Relaxed structures: Zr3Se2

Films of Zr3Se2 with (100) faces were cut to different thicknesses. Each has the bulk's composition, and bare surfaces. The in-plane lattice was held at the bulk's, and all atoms relaxed.

Zr3Se2 (I4/mmm), relaxed in PBEsol:
{"group": "I4/mmm", "cell": {"a": 3.601, "c": 16.059}, "sites": [["Se", "4e", 0, 0, 0.1747], ["Zr", "2a", 0, 0, 0], ["Zr", "4e", 0, 0, 0.3845]]}

The (100) surface of Zr3Se2 (I4/mmm), 3.7 Å film, relaxed in r2SCAN:
10
Lattice="16.9972 0 0 0 3.6275 0 0 0 14.827" pbc="T T F"
Zr 8.499 1.814 5.513
Se 5.887 1.814 6.038
Se 11.11 1.814 6.038
Zr 1.408 1.814 7.315
Zr 15.589 1.814 7.315
Zr 7.09 0 7.512
Zr 9.907 0 7.512
Se 2.612 0 8.789
Se 14.386 0 8.789
Zr 0 0 9.314

The (100) surface of Zr3Se2 (I4/mmm), 3.7 Å film, relaxed in PBEsol:
10
Lattice="16.0701 0 0 0 3.6001 0 0 0 14.827" pbc="T T F"
Zr 8.035 1.8 5.554
Se 5.433 1.8 6.063
Se 10.637 1.8 6.063
Zr 1.409 1.8 7.291
Zr 14.661 1.8 7.291
Zr 6.626 0 7.536
Zr 9.444 0 7.536
Se 2.602 0 8.764
Se 13.468 0 8.764
Zr 0 0 9.273

The (100) surface of Zr3Se2 (I4/mmm), 5.5 Å film, relaxed in r2SCAN:
15
Lattice="16.9972 0 0 0 3.6275 0 0 0 16.654" pbc="T T F"
Se 5.884 1.814 6.373
Se 11.114 1.814 6.373
Zr 1.677 1.814 6.743
Zr 15.32 1.814 6.743
Zr 8.499 1.814 6.758
Zr 0 0 8.327
Se 2.908 0 8.327
Zr 6.488 0 8.327
Zr 10.509 0 8.327
Se 14.089 0 8.327
Zr 1.677 1.814 9.911
Zr 8.499 1.814 9.896
Zr 15.32 1.814 9.911
Se 5.884 1.814 10.281
Se 11.114 1.814 10.281

The (100) surface of Zr3Se2 (I4/mmm), 5.5 Å film, relaxed in PBEsol:
15
Lattice="16.0701 0 0 0 3.6001 0 0 0 16.654" pbc="T T F"
Se 5.435 1.8 6.364
Se 10.635 1.8 6.364
Zr 1.685 1.8 6.76
Zr 8.035 1.8 6.781
Zr 14.385 1.8 6.76
Zr 0 0 8.327
Se 2.89 0 8.327
Zr 6.016 0 8.327
Zr 10.055 0 8.327
Se 13.18 0 8.327
Zr 1.685 1.8 9.894
Zr 8.035 1.8 9.873
Zr 14.385 1.8 9.894
Se 5.435 1.8 10.29
Se 10.635 1.8 10.29

The (100) surface of Zr3Se2 (I4/mmm), 7.3 Å film, relaxed in r2SCAN:
20
Lattice="16.9972 0 0 0 3.6275 0 0 0 18.481" pbc="T T F"
Se 5.886 1.814 6.243
Se 11.112 1.814 6.243
Zr 8.499 1.814 6.665
Zr 1.532 1.814 6.816
Zr 15.465 1.814 6.816
Zr 6.434 0 8.2
Zr 10.563 0 8.2
Se 2.875 0 8.341
Se 14.122 0 8.341
Zr 0 0 8.641
Zr 8.499 1.814 9.84
Se 5.624 1.814 10.14
Se 11.374 1.814 10.14
Zr 2.065 1.814 10.281
Zr 14.932 1.814 10.281
Zr 6.967 0 11.665
Zr 10.031 0 11.665
Zr 0 0 11.816
Se 2.613 0 12.238
Se 14.384 0 12.238

The (100) surface of Zr3Se2 (I4/mmm), 7.3 Å film, relaxed in PBEsol:
20
Lattice="16.0701 0 0 0 3.6001 0 0 0 18.481" pbc="T T F"
Se 5.439 1.8 6.216
Se 10.631 1.8 6.216
Zr 8.035 1.8 6.702
Zr 1.555 1.8 6.836
Zr 14.515 1.8 6.836
Zr 5.902 0 8.19
Zr 10.168 0 8.19
Se 2.852 0 8.346
Se 13.218 0 8.346
Zr 0 0 8.665
Zr 8.035 1.8 9.816
Se 5.183 1.8 10.135
Se 10.887 1.8 10.135
Zr 2.133 1.8 10.291
Zr 13.937 1.8 10.291
Zr 6.48 0 11.645
Zr 9.59 0 11.645
Zr 0 0 11.779
Se 2.596 0 12.265
Se 13.474 0 12.265
